Relaxed structures: Ge0.875Sn0.125/Si0.90625Sn0.09375 on Si0.5Ge0.5(001)

Each layer is strained to the substrate's lattice, and an alloy is one quasirandom cell.

A superlattice of the two layers (Ge43Si45Sn8), relaxed in r2SCAN:
96
Lattice="7.8362 0 0 0 7.8362 0 0 0 34.3843" pbc="T T T"
Ge 3.934 0.003 0.72
Ge 3.948 3.917 0.711
Ge 7.804 3.955 0.705
Ge 7.824 7.799 0.714
Ge 1.95 3.952 2.107
Ge 5.886 3.933 2.205
Ge 1.953 7.803 2.157
Ge 5.888 7.817 2.198
Ge 1.88 1.986 3.502
Ge 5.963 1.955 3.616
Ge 1.98 5.847 3.634
Ge 5.862 5.876 3.692
Ge 0.057 1.981 5.089
Sn 3.869 1.976 5.108
Ge 0.028 5.855 5.089
Ge 3.896 5.844 5.162
Ge 0.107 7.828 6.497
Ge 0.031 3.929 6.593
Ge 3.791 7.759 6.629
Ge 3.904 3.974 6.727
Sn 5.907 0.051 8.05
Ge 5.925 3.899 8.074
Ge 1.907 7.794 8.142
Ge 1.927 3.952 8.157
Ge 1.881 1.952 9.552
Ge 5.978 2.056 9.628
Ge 1.936 5.875 9.682
Sn 5.873 5.813 9.777
Ge 0.033 1.978 11.146
Sn 3.907 1.974 11.153
Ge 0.107 5.865 11.253
Ge 3.793 5.861 11.279
Ge 0.025 0.007 12.635
Ge 0.053 3.914 12.665
Ge 3.867 3.972 12.785
Ge 3.894 7.78 12.753
Ge 5.916 3.952 14.11
Ge 5.916 7.797 14.12
Ge 1.918 3.922 14.221
Ge 1.92 7.831 14.178
Ge 5.966 1.963 15.505
Ge 1.868 1.948 15.609
Ge 5.907 5.868 15.631
Ge 1.931 5.885 15.67
Sn 3.951 1.959 17.095
Ge 7.801 1.957 17.101
Ge 3.932 5.872 17.093
Ge 7.822 5.873 17.138
Si 7.808 0.003 18.515
Si 7.822 3.909 18.529
Si 3.931 4.008 18.589
Si 3.947 7.74 18.574
Si 1.951 7.823 19.827
Si 1.95 3.924 19.882
Si 5.887 3.937 19.924
Si 5.887 7.809 19.927
Si 1.975 1.924 21.192
Si 1.935 5.904 21.196
Si 5.863 1.955 21.256
Si 5.898 5.872 21.31
Si 0.03 1.929 22.547
Si 3.89 1.931 22.609
Si 0.055 5.891 22.61
Si 3.861 5.891 22.577
Si 0.143 3.887 23.858
Si 3.771 3.927 23.895
Si 0.031 0.015 23.962
Si 3.892 7.811 23.997
Sn 5.894 3.994 25.278
Si 5.902 7.764 25.28
Si 1.94 0.02 25.387
Si 1.934 3.889 25.377
Si 1.847 5.875 26.684
Si 1.953 1.955 26.81
Si 6.01 6.002 26.786
Sn 5.865 1.851 26.926
Si 0.04 5.907 28.203
Sn 3.899 5.9 28.203
Si 0.142 1.949 28.319
Si 3.762 1.943 28.333
Si 0.029 3.943 29.6
Si 0.061 7.826 29.639
Si 3.862 0.094 29.746
Si 3.89 3.83 29.705
Si 5.898 0.028 30.968
Si 1.939 3.928 31.034
Si 5.898 3.895 30.971
Si 1.938 7.832 31.086
Si 5.87 5.882 32.297
Si 1.928 1.972 32.401
Si 5.911 1.958 32.358
Si 1.964 5.868 32.396
Si 3.933 1.962 33.694
Si 3.946 5.878 33.703
Si 7.808 5.877 33.668
Si 7.824 1.961 33.754
